Relaxed surfaces of GdBaSb (P4/nmm)

Miller indices refer to the conventional cell with roughly a = 4.9 Å, c = 9.1 Å. A slab's termination, or an adsorbate's site, needn't be the most stable one. Unless it was free, the lattice is the bulk crystal's, which may come from another functional.

A (001) slab (4 Ba, 4 Gd and 4 Sb atoms, net moment 35.1 μB), relaxed in r2SCAN:
12
Lattice="4.8988 0 0 0 4.8988 0 0 0 31.3976" pbc="T T F"
Ba 2.449 0 7.92
Sb 0 2.449 8.952
Gd 0 0 11.144
Gd 2.449 2.449 11.144
Sb 2.449 0 13.331
Ba 0 2.449 14.381
Ba 2.449 0 17.016
Sb 0 2.449 18.066
Gd 0 0 20.254
Gd 2.449 2.449 20.254
Sb 2.449 0 22.446
Ba 0 2.449 23.477
